Relaxed structures from a DFT study of In on Hf's site near the interface of amorphous HfO2 on amorphous InGaZn4O7

They can include metastable forms and reference structures, such as a clean host or a free molecule. Learned potentials proposed many of the starting structures, and made any amorphous part.

A periodic cell (Ga11Hf39In12O157Zn44, charge -1), relaxed in r2SCAN:
263
Lattice="11 0 0 0 11 0 0 0 26.5684" pbc="T T T"
O 4.384 8.615 0.153
O 10.948 7.11 0.555
O 2.947 6.479 0.67
In 1.445 2.51 0.844
O 6.775 8.96 0.908
O 9.713 9.488 0.867
Zn 7.339 7.098 1.108
Zn 0.155 10.772 1.051
O 6.172 5.54 1.322
Zn 5.904 1.784 1.417
O 1.284 4.474 1.479
Zn 2.853 8.361 1.46
O 1.853 9.955 1.515
O 5.164 10.972 1.52
In 7.989 10.503 1.584
O 10.848 1.564 2.029
Zn 4.425 6.019 1.97
Zn 3.322 0.06 2.149
Zn 10.162 7.923 2.173
O 7.797 1.433 2.32
O 2.618 1.859 2.471
Zn 5.535 9.135 2.493
O 5.404 3.225 2.582
O 8.898 4.12 2.681
Zn 6.922 4.36 2.699
Ga 9.294 2.355 2.783
O 8.422 7.254 2.779
O 4.24 7.798 2.884
Zn 1.472 5.177 3.218
O 3.454 5.415 3.61
O 0.115 6.511 3.646
O 7.043 9.952 3.573
Zn 0.984 1.84 3.713
In 3.734 3.21 3.731
O 10.256 9.18 3.902
O 3.988 10.589 4.005
In 9.041 5.715 4.121
Zn 5.789 0.241 4.37
O 1.718 3.526 4.439
O 9.959 1.88 4.521
Zn 8.21 8.703 4.463
O 7.088 4.885 4.622
Ga 3.619 7.042 4.61
O 2.191 8.358 4.566
Zn 10.144 10.942 4.727
Ga 0.403 7.963 4.757
O 5.027 2.063 5.03
O 1.267 0.299 5.086
Ga 2.74 10.036 5.163
Zn 6.366 3.363 5.472
O 8.275 7.204 5.665
O 5.053 7.383 5.713
Zn 1.049 4.701 5.912
O 10.048 4.97 5.858
Zn 9.564 3.077 6.109
Zn 6.529 6.146 6.101
O 8.89 10.383 6.099
O 2.387 6.105 6.249
O 6.011 10.849 6.369
Ga 1.18 1.366 6.632
O 0.092 7.942 6.562
O 7.77 2.425 6.722
Zn 5.364 8.99 6.746
Zn 4.679 1.304 6.767
Ga 7.691 0.505 6.931
O 0.467 3.015 6.917
O 5.344 4.504 6.865
O 3.303 9.499 6.875
In 9.464 6.592 7.326
O 2.85 1.135 7.379
Zn 10.218 9.578 7.377
Zn 3.712 5.312 7.474
Zn 1.995 7.682 7.538
O 0.065 0.343 7.685
O 7.619 5.542 7.955
O 6.347 8.358 8.344
In 6.574 3.666 8.414
O 5.226 2.025 8.498
Ga 2.667 10.476 8.457
O 7.696 0.285 8.741
Zn 0.642 3.9 8.717
O 10.679 5.579 8.721
O 9.403 8.4 8.741
O 3.49 6.925 8.826
O 1.428 9.128 8.788
O 2.607 4.163 8.862
Zn 3.313 2.377 9.216
Ga 0.225 0.95 9.431
Zn 4.64 8.376 9.465
Zn 5.728 0.566 9.648
In 6.741 6.473 9.604
O 4.185 10.266 9.588
O 2.032 0.798 9.806
O 10.657 2.621 9.797
In 7.713 9.363 9.795
O 5.343 4.907 9.995
In 10.961 8.966 10.319
Zn 8.27 1.373 10.415
O 7.371 3.141 10.392
In 3.288 5.532 10.431
O 10.089 10.895 10.363
Ga 10.288 5.931 10.463
O 8.434 6.134 10.87
O 6.065 8.007 10.855
O 4.074 2.107 11.036
O 0.565 7.119 11.028
O 6.907 10.999 11.09
Zn 5.576 3.368 11.352
In 3.287 0.006 11.537
O 8.946 8.88 11.488
Zn 8.423 4.283 11.64
O 10.421 4.566 11.711
Zn 10.783 2.643 11.77
O 1.553 9.792 11.882
O 2.293 4.608 12.04
O 3.711 6.917 12.056
Zn 2.066 7.968 12.162
Zn 9.42 10.649 12.238
O 9.078 1.619 12.272
Zn 2.738 2.674 12.432
Zn 8.285 7.411 12.542
O 4.697 9.745 12.54
Ga 5.159 7.961 12.579
O 1.036 1.791 12.895
Zn 6.346 10.796 12.936
O 5.179 4.044 13.13
Zn 0.623 5.416 13.059
O 6.539 7.034 13.414
O 3.729 0.926 13.458
O 8.192 4.115 13.563
Zn 3.498 5.105 13.594
O 6.524 1.629 13.75
Zn 1.017 10.925 13.713
Ga 8.254 2.279 13.84
O 1.376 7.13 13.753
O 9.506 6.701 13.886
O 10.183 9.974 13.868
Zn 6.492 5.092 13.995
Zn 10.738 8.131 14.299
O 7.137 9.598 14.275
O 3.021 3.257 14.363
O 10.965 4.368 14.625
Zn 4.072 10.277 14.598
Hf 4.791 2.253 14.674
O 4.518 8.233 14.699
O 2.184 9.718 14.838
In 1.119 2.727 15.028
O 9.254 1.506 15.166
Hf 9.306 5.274 15.329
O 3.145 5.806 15.394
Hf 2.56 7.745 15.394
Hf 8.719 10.337 15.36
Hf 6.495 7.846 15.524
O 0.944 0.805 15.56
O 7.261 5.904 15.62
O 4.75 0.706 16.027
O 5.166 3.793 16.014
O 0.624 7.965 16.137
O 8.439 8.358 16.12
O 8.226 3.78 16.238
O 7.518 0.458 16.561
O 10.21 10.012 16.631
Hf 1.281 10.304 16.837
O 1.908 3.38 16.92
O 5.356 6.556 17.019
O 5.849 9.097 17.009
Hf 3.436 4.679 17.054
O 9.809 6.04 17.134
Hf 8.739 2.069 17.199
O 2.887 8.768 17.177
Hf 6.614 4.71 17.372
Hf 10.073 8.047 17.448
Hf 5.827 0.065 17.663
O 1.921 0.701 18.079
O 10.256 3.524 18.077
Hf 4.442 7.917 18.19
O 10.137 1.043 18.3
O 7.244 2.841 18.318
O 2.968 6.204 18.329
Hf 0.927 2.334 18.515
O 4.882 4.245 18.49
O 0.307 9.39 18.642
O 7.679 5.813 18.756
O 8.741 8.653 18.927
O 7.469 0.252 19.024
O 4.707 9.87 18.971
O 5.082 1.483 19.219
Hf 9.565 5.109 19.186
O 0.285 6.833 19.346
O 2.282 3.763 19.377
Hf 9.354 10.603 19.551
O 5.62 7.407 19.831
Hf 4.181 3.223 20.087
Hf 1.844 5.662 20.099
Hf 7.194 1.966 20.3
Hf 7.646 7.669 20.291
O 8.631 3.621 20.378
Hf 1.049 8.753 20.361
O 0.603 1.974 20.527
O 2.746 7.574 20.618
O 2.376 10.3 20.558
Hf 4.341 10.951 20.566
O 10.919 4.666 20.758
O 8.964 1.1 20.851
O 8.966 6.392 20.951
O 5.895 3.394 21.12
O 10.86 10.323 21.054
O 3.327 1.649 21.2
O 3.619 5.056 21.206
O 8.33 9.498 21.299
O 6.149 0.503 21.442
Hf 9.991 2.724 21.568
Hf 4.676 7.333 21.662
Hf 1.568 0.703 21.829
O 4.697 9.416 21.89
O 10.943 7.973 22.071
O 6.692 7.956 22.163
O 1.405 5.933 22.319
Hf 10.218 5.876 22.466
O 7.867 2.515 22.689
O 5.745 5.86 22.676
Hf 6.579 10.013 22.709
Hf 9.862 9.851 22.838
O 10.831 1.138 22.953
O 1.755 3.273 22.972
Hf 6.545 4.041 22.975
O 1.643 9.715 23.009
Hf 2.98 4.696 23.147
O 10.306 3.918 23.212
O 3.561 7.262 23.369
O 8.278 5.464 23.451
Hf 1.532 7.708 23.459
O 4.628 3.467 23.639
O 8.265 10.862 23.573
O 2.34 0.997 23.789
O 8.822 8.244 23.786
Hf 7.097 7.052 24.095
O 5.714 0.581 24.246
Hf 0.544 2.466 24.474
O 10.964 6.706 24.488
O 6.037 8.869 24.512
Hf 7.759 1.493 24.656
O 10.771 9.655 24.73
Hf 4.049 1.875 24.853
Zn 9.136 4.126 24.902
O 2.471 5.66 24.88
O 7.173 3.561 24.984
Hf 1.825 10.425 24.998
O 9.543 2.083 25.117
O 5.587 6.108 25.277
O 2.141 8.406 25.286
Hf 3.904 7.164 25.481
O 2.389 2.897 25.598
Hf 9.843 8.081 25.637
O 3.649 0.013 25.765
O 10.983 4.095 25.751
O 8.184 6.979 25.915
O 0.805 0.867 26.058
Hf 5.552 10.177 26.059
O 7.274 0.387 26.329
Zn 5.895 4.389 26.269
O 5.091 2.596 26.384
Hf 1.088 5.638 26.405

A periodic cell (Ga11Hf39In12O157Zn44, net moment 1 μB), relaxed in r2SCAN:
263
Lattice="11 0 0 0 11 0 0 0 26.5684" pbc="T T T"
O 4.392 8.616 0.146
O 10.95 7.117 0.555
O 2.952 6.48 0.665
In 1.454 2.52 0.842
O 6.777 8.97 0.914
O 9.717 9.496 0.87
Zn 0.156 10.784 1.049
Zn 7.337 7.109 1.112
O 6.173 5.549 1.319
Zn 5.901 1.797 1.429
Zn 2.859 8.369 1.449
O 1.286 4.482 1.481
O 1.861 9.965 1.491
O 5.169 10.983 1.518
In 7.992 10.515 1.583
O 10.848 1.576 2.023
Zn 4.424 6.018 1.97
Zn 3.325 0.069 2.143
Zn 10.163 7.928 2.175
O 7.795 1.446 2.311
O 2.619 1.866 2.471
Zn 5.536 9.15 2.497
O 5.393 3.244 2.583
O 8.891 4.131 2.686
Zn 6.917 4.37 2.703
Ga 9.292 2.367 2.777
O 8.42 7.264 2.786
O 4.244 7.806 2.878
Zn 1.468 5.184 3.223
O 3.448 5.428 3.617
O 7.043 9.966 3.577
Zn 0.981 1.849 3.707
In 3.728 3.219 3.737
O 0.108 6.514 3.654
O 10.254 9.184 3.907
O 3.991 10.59 3.998
In 9.034 5.721 4.126
Zn 5.787 0.246 4.378
O 1.712 3.531 4.446
Zn 8.202 8.697 4.447
O 9.954 1.888 4.517
O 7.078 4.897 4.629
Ga 3.628 7.062 4.595
O 2.19 8.36 4.572
Zn 10.135 10.95 4.714
Ga 0.4 7.966 4.763
O 5.026 2.07 5.032
O 1.269 0.309 5.078
Ga 2.737 10.044 5.154
Zn 6.359 3.376 5.477
O 8.262 7.213 5.674
O 5.041 7.393 5.727
Zn 1.034 4.704 5.917
O 10.034 4.974 5.868
Zn 9.554 3.079 6.104
Zn 6.519 6.156 6.108
O 8.885 10.408 6.098
O 2.364 6.102 6.275
O 6.003 10.858 6.385
Ga 1.179 1.373 6.621
O 0.081 7.948 6.568
O 7.759 2.44 6.733
Zn 4.676 1.321 6.77
Zn 5.358 8.998 6.757
Ga 7.684 0.522 6.93
O 0.454 3.013 6.925
O 5.336 4.512 6.881
O 3.298 9.516 6.871
In 9.448 6.592 7.33
O 2.848 1.157 7.384
Zn 10.192 9.579 7.353
Zn 3.7 5.317 7.476
Zn 1.98 7.675 7.539
O 0.099 0.314 7.682
O 7.598 5.567 7.991
In 6.573 3.684 8.425
O 6.334 8.367 8.376
Ga 2.653 10.483 8.436
O 5.218 2.042 8.513
O 7.694 0.295 8.743
Zn 0.626 3.904 8.718
O 10.67 5.588 8.729
O 9.396 8.41 8.739
O 3.494 6.927 8.833
O 1.458 9.109 8.817
O 2.592 4.171 8.898
Zn 3.31 2.384 9.203
Ga 0.211 0.949 9.416
Zn 4.617 8.386 9.479
Zn 5.739 0.56 9.618
In 6.714 6.499 9.645
O 4.175 10.281 9.587
O 2.019 0.808 9.8
O 10.623 2.613 9.781
In 7.712 9.373 9.797
O 5.335 4.916 10.042
In 10.949 8.956 10.293
Zn 8.267 1.375 10.416
O 7.354 3.137 10.408
In 3.285 5.559 10.442
O 10.092 10.889 10.363
Ga 10.273 5.935 10.466
O 8.42 6.14 10.888
O 6.017 8.057 10.901
O 6.895 0.003 11.083
O 4.05 2.097 11.06
O 0.542 7.123 11.053
Zn 5.564 3.364 11.369
In 3.257 0.007 11.482
O 8.938 8.882 11.488
Zn 8.417 4.28 11.632
O 10.421 4.557 11.701
Zn 10.752 2.627 11.751
O 1.556 9.797 11.897
O 2.305 4.627 12.071
O 3.702 6.952 12.07
Zn 2.036 7.964 12.188
Zn 9.446 10.637 12.242
O 9.07 1.598 12.281
Zn 2.67 2.698 12.337
Zn 8.301 7.419 12.556
Ga 5.135 7.999 12.64
O 4.675 9.851 12.63
O 1.025 1.767 12.856
Zn 6.423 10.786 12.933
Zn 0.585 5.418 13.068
O 5.185 4.035 13.169
O 6.554 7.048 13.416
O 3.659 0.921 13.504
O 8.198 4.1 13.555
Zn 3.508 5.073 13.607
Zn 1.039 10.855 13.687
O 6.537 1.62 13.761
O 1.381 7.096 13.776
Ga 8.278 2.271 13.858
O 9.523 6.67 13.888
O 10.19 9.939 13.871
Zn 6.522 5.118 13.955
O 3.032 3.078 14.285
Zn 10.743 8.102 14.335
O 7.157 9.59 14.282
O 10.961 4.324 14.615
Hf 4.863 2.266 14.729
O 4.535 8.182 14.675
Zn 4.093 10.221 14.678
O 2.216 9.638 14.823
In 1.073 2.658 14.998
O 9.296 1.498 15.175
Hf 9.309 5.243 15.334
O 3.121 5.7 15.4
Hf 2.572 7.672 15.419
Hf 8.748 10.317 15.373
O 0.993 0.728 15.503
Hf 6.527 7.828 15.537
O 7.268 5.881 15.617
O 4.773 0.653 15.994
O 5.123 3.751 16.054
O 8.462 8.336 16.122
O 8.21 3.749 16.223
O 0.653 7.926 16.161
O 7.529 0.456 16.547
O 10.24 9.975 16.633
Hf 1.311 10.263 16.832
O 1.892 3.322 16.858
O 5.371 6.562 17.009
O 5.863 9.096 17
Hf 3.394 4.638 17.137
O 9.816 6.017 17.125
Hf 8.739 2.06 17.219
O 2.924 8.768 17.16
Hf 6.623 4.715 17.387
Hf 10.102 8.018 17.479
Hf 5.854 0.058 17.678
O 1.93 0.685 18.05
O 10.258 3.511 18.069
Hf 4.467 7.917 18.195
O 10.16 1.026 18.284
O 7.253 2.854 18.331
O 2.961 6.235 18.309
Hf 0.931 2.313 18.495
O 4.899 4.264 18.509
O 0.337 9.375 18.65
O 7.691 5.806 18.742
O 8.751 8.657 18.922
O 7.495 0.272 19.012
O 4.736 9.867 18.976
O 5.087 1.483 19.203
Hf 9.58 5.106 19.184
O 2.321 3.799 19.265
O 0.27 6.818 19.311
Hf 9.373 10.6 19.558
O 5.638 7.407 19.834
Hf 4.194 3.228 20.099
Hf 1.837 5.666 20.099
Hf 7.215 1.98 20.32
Hf 7.662 7.684 20.306
O 8.652 3.631 20.384
Hf 1.073 8.773 20.379
O 0.639 1.99 20.51
O 2.754 7.568 20.612
O 2.394 10.313 20.558
Hf 4.356 10.962 20.563
O 10.949 4.665 20.745
O 8.991 1.114 20.841
O 8.976 6.393 20.946
O 5.905 3.407 21.114
O 10.878 10.338 21.055
O 3.342 1.662 21.196
O 3.593 5.02 21.199
O 8.35 9.507 21.29
O 6.164 0.51 21.433
Hf 10.024 2.735 21.562
Hf 4.689 7.356 21.67
Hf 1.583 0.715 21.838
O 4.705 9.431 21.892
O 10.954 7.979 22.064
O 6.704 7.976 22.168
O 1.407 5.937 22.316
Hf 10.217 5.888 22.476
O 7.858 2.519 22.673
O 5.751 5.872 22.655
Hf 6.584 10.03 22.722
Hf 9.878 9.858 22.843
O 10.842 1.151 22.944
O 1.746 3.261 22.957
Hf 6.551 4.055 22.978
O 1.645 9.718 23.006
Hf 2.969 4.685 23.149
O 10.307 3.931 23.205
O 3.568 7.272 23.365
O 8.281 5.475 23.452
Hf 1.538 7.709 23.465
O 4.63 3.475 23.633
O 8.279 10.874 23.563
O 2.355 0.996 23.789
O 8.834 8.254 23.783
Hf 7.105 7.066 24.1
O 5.724 0.583 24.234
Hf 0.547 2.468 24.481
O 10.961 6.714 24.484
O 6.046 8.878 24.512
Hf 7.763 1.5 24.654
O 10.779 9.667 24.734
Hf 4.06 1.881 24.856
Zn 9.143 4.133 24.904
O 2.464 5.672 24.87
O 7.183 3.568 24.979
Hf 1.837 10.429 25.005
O 9.549 2.089 25.108
O 5.594 6.108 25.264
O 2.147 8.409 25.287
Hf 3.911 7.164 25.479
O 2.399 2.909 25.59
Hf 9.847 8.094 25.643
O 10.989 4.101 25.747
O 3.66 0.022 25.767
O 8.185 6.998 25.917
O 0.814 0.878 26.054
Hf 5.559 10.182 26.064
O 7.287 0.386 26.318
Zn 5.907 4.396 26.27
O 5.108 2.6 26.381
Hf 1.092 5.645 26.408

A periodic cell (Ga11Hf39In12O157Zn44, charge +1), relaxed in r2SCAN:
263
Lattice="11 0 0 0 11 0 0 0 26.5684" pbc="T T T"
O 4.392 8.616 0.144
O 10.944 7.116 0.556
O 2.947 6.481 0.671
In 1.435 2.519 0.852
O 6.758 8.96 0.935
O 9.708 9.49 0.873
Zn 0.143 10.782 1.049
Zn 7.338 7.106 1.124
O 6.172 5.547 1.321
Zn 5.91 1.791 1.435
O 1.87 9.974 1.429
O 1.276 4.482 1.484
Zn 2.86 8.367 1.463
O 5.172 10.982 1.513
In 7.987 10.501 1.603
O 10.839 1.566 2.025
Zn 4.42 6.018 1.98
Zn 3.32 0.069 2.134
Zn 10.159 7.922 2.182
O 7.786 1.442 2.308
O 2.614 1.861 2.47
Zn 5.522 9.144 2.526
O 5.385 3.248 2.562
O 8.887 4.128 2.681
Zn 6.916 4.367 2.708
Ga 9.285 2.363 2.781
O 8.414 7.26 2.785
O 4.23 7.8 2.884
Zn 1.462 5.183 3.226
O 3.448 5.416 3.613
O 0.104 6.517 3.65
O 7.039 9.96 3.583
Zn 0.976 1.845 3.714
In 3.722 3.216 3.735
O 10.252 9.182 3.906
O 3.989 10.58 3.987
In 9.038 5.718 4.126
Zn 5.782 0.248 4.38
O 1.708 3.529 4.44
O 9.951 1.884 4.516
Zn 8.207 8.71 4.477
O 7.079 4.89 4.622
Ga 3.606 7.039 4.621
O 2.185 8.362 4.559
Zn 10.143 10.948 4.717
Ga 0.399 7.966 4.765
O 5.027 2.072 5.019
O 1.269 0.305 5.079
Ga 2.738 10.038 5.155
Zn 6.367 3.37 5.484
O 8.27 7.203 5.672
O 5.049 7.391 5.712
Zn 1.045 4.698 5.917
O 10.046 4.971 5.864
Zn 9.561 3.077 6.108
Zn 6.523 6.153 6.103
O 8.881 10.395 6.089
O 2.385 6.108 6.245
O 6 10.86 6.378
Ga 1.182 1.363 6.63
O 0.091 7.948 6.573
O 7.765 2.432 6.726
Zn 5.36 8.995 6.743
Zn 4.673 1.325 6.764
Ga 7.685 0.515 6.926
O 0.459 3.007 6.923
O 5.348 4.512 6.872
O 3.292 9.501 6.871
In 9.464 6.583 7.329
O 2.852 1.143 7.382
Zn 10.189 9.579 7.353
Zn 3.707 5.311 7.472
Zn 1.992 7.68 7.542
O 0.1 0.307 7.692
O 7.62 5.546 7.969
O 6.345 8.359 8.348
In 6.58 3.673 8.421
Ga 2.666 10.477 8.45
O 5.221 2.039 8.504
O 7.703 0.289 8.738
Zn 0.636 3.898 8.719
O 10.689 5.589 8.733
O 9.392 8.406 8.735
O 3.493 6.914 8.823
O 1.47 9.102 8.841
O 2.603 4.164 8.872
Zn 3.312 2.38 9.212
Ga 0.235 0.941 9.429
Zn 4.629 8.371 9.446
Zn 5.75 0.558 9.605
In 6.738 6.48 9.613
O 4.196 10.268 9.585
O 2.042 0.796 9.811
O 10.655 2.608 9.796
In 7.703 9.366 9.794
O 5.347 4.911 10.02
In 10.927 8.946 10.28
Zn 8.275 1.372 10.417
O 7.371 3.137 10.402
In 3.293 5.533 10.432
O 10.108 10.887 10.372
Ga 10.287 5.928 10.471
O 8.433 6.136 10.882
O 6.044 8.022 10.86
O 6.899 0.004 11.079
O 4.062 2.114 11.055
O 0.542 7.135 11.062
Zn 5.58 3.368 11.359
In 3.321 0.01 11.502
O 8.934 8.887 11.491
Zn 8.424 4.28 11.638
O 10.428 4.557 11.712
Zn 10.771 2.63 11.762
O 1.584 9.832 11.945
O 2.308 4.599 12.053
O 3.694 6.936 12.061
Zn 2.043 7.98 12.173
Zn 9.45 10.641 12.242
O 9.078 1.605 12.282
Zn 2.734 2.663 12.427
Zn 8.291 7.412 12.545
Ga 5.157 7.963 12.575
O 4.718 9.775 12.587
O 1.023 1.786 12.909
Zn 6.412 10.792 12.93
Zn 0.621 5.408 13.059
O 5.186 4.034 13.152
O 6.535 7.042 13.419
O 3.678 0.919 13.476
O 8.201 4.111 13.565
Zn 3.507 5.087 13.599
Zn 1.086 10.896 13.683
O 6.535 1.622 13.767
O 1.382 7.112 13.765
Ga 8.27 2.277 13.851
O 9.506 6.699 13.895
O 10.216 9.974 13.876
Zn 6.509 5.101 13.978
O 3.018 3.217 14.341
Zn 10.742 8.122 14.304
O 7.16 9.592 14.28
O 10.966 4.359 14.624
Zn 4.098 10.249 14.579
Hf 4.814 2.254 14.694
O 4.511 8.223 14.705
O 2.208 9.679 14.82
In 1.092 2.705 15.019
O 9.294 1.514 15.176
Hf 9.307 5.264 15.33
O 3.135 5.75 15.405
Hf 2.57 7.69 15.402
Hf 8.742 10.337 15.362
O 1.032 0.746 15.505
Hf 6.519 7.846 15.527
O 7.263 5.9 15.619
O 4.758 0.665 15.994
O 5.136 3.76 16.043
O 0.64 7.967 16.145
O 8.455 8.359 16.126
O 8.216 3.774 16.236
O 7.523 0.463 16.545
O 10.231 10.01 16.634
Hf 1.302 10.242 16.835
O 1.883 3.341 16.897
O 5.362 6.557 17.013
O 5.862 9.093 17.008
Hf 3.41 4.648 17.105
O 9.814 6.033 17.134
Hf 8.73 2.068 17.204
O 2.901 8.767 17.162
Hf 6.612 4.72 17.375
Hf 10.081 8.034 17.459
Hf 5.833 0.059 17.657
O 1.9 0.699 18.033
O 10.253 3.523 18.08
Hf 4.457 7.917 18.187
O 10.136 1.044 18.302
O 7.239 2.849 18.32
O 2.96 6.22 18.32
Hf 0.909 2.337 18.52
O 4.887 4.258 18.506
O 0.329 9.38 18.639
O 7.682 5.819 18.759
O 8.754 8.65 18.932
O 7.477 0.258 19.009
O 4.71 9.873 18.965
O 5.08 1.485 19.21
Hf 9.568 5.111 19.194
O 2.3 3.782 19.321
O 0.277 6.83 19.345
Hf 9.354 10.599 19.558
O 5.624 7.407 19.829
Hf 4.182 3.225 20.096
Hf 1.842 5.668 20.1
Hf 7.196 1.972 20.285
Hf 7.651 7.662 20.291
O 8.633 3.623 20.38
Hf 1.057 8.759 20.367
O 0.614 1.98 20.528
O 2.379 10.312 20.548
O 2.746 7.575 20.623
Hf 4.348 10.957 20.561
O 8.963 1.108 20.848
O 10.93 4.664 20.758
O 8.961 6.383 20.971
O 5.9 3.389 21.121
O 10.864 10.329 21.053
O 3.33 1.654 21.2
O 3.613 5.045 21.204
O 8.333 9.505 21.297
O 6.159 0.509 21.433
Hf 9.994 2.726 21.571
Hf 4.682 7.346 21.662
Hf 1.574 0.706 21.838
O 4.703 9.422 21.889
O 10.953 7.976 22.069
O 6.7 7.961 22.16
O 1.407 5.934 22.32
Hf 10.23 5.888 22.477
O 7.886 2.526 22.705
O 5.773 5.863 22.657
Hf 6.596 10.014 22.695
Hf 9.879 9.844 22.843
O 10.836 1.148 22.959
O 1.76 3.274 22.98
Hf 6.539 4.04 22.967
O 1.64 9.725 23.012
O 10.322 3.923 23.212
Hf 2.983 4.708 23.152
O 3.569 7.24 23.366
O 8.29 5.446 23.493
Hf 1.542 7.712 23.46
O 4.631 3.478 23.639
O 8.28 10.861 23.572
O 2.353 0.999 23.794
O 8.838 8.234 23.776
Hf 7.102 7.066 24.101
O 5.729 0.602 24.241
Hf 0.561 2.469 24.482
O 10.971 6.714 24.486
O 6.057 8.881 24.505
Hf 7.747 1.469 24.662
O 10.778 9.659 24.738
Hf 4.053 1.877 24.845
Zn 9.134 4.106 24.88
O 2.469 5.657 24.885
O 7.171 3.548 24.994
Hf 1.834 10.427 25.018
O 9.535 2.118 25.122
O 5.595 6.105 25.266
O 2.158 8.407 25.279
Hf 3.904 7.154 25.488
O 2.412 2.893 25.613
Hf 9.847 8.089 25.646
O 10.995 4.093 25.745
O 3.667 0.025 25.762
O 8.169 7.014 25.924
O 0.796 0.883 26.045
Hf 5.558 10.174 26.06
O 7.296 0.358 26.322
Zn 5.911 4.408 26.276
O 5.143 2.604 26.378
Hf 1.087 5.643 26.413
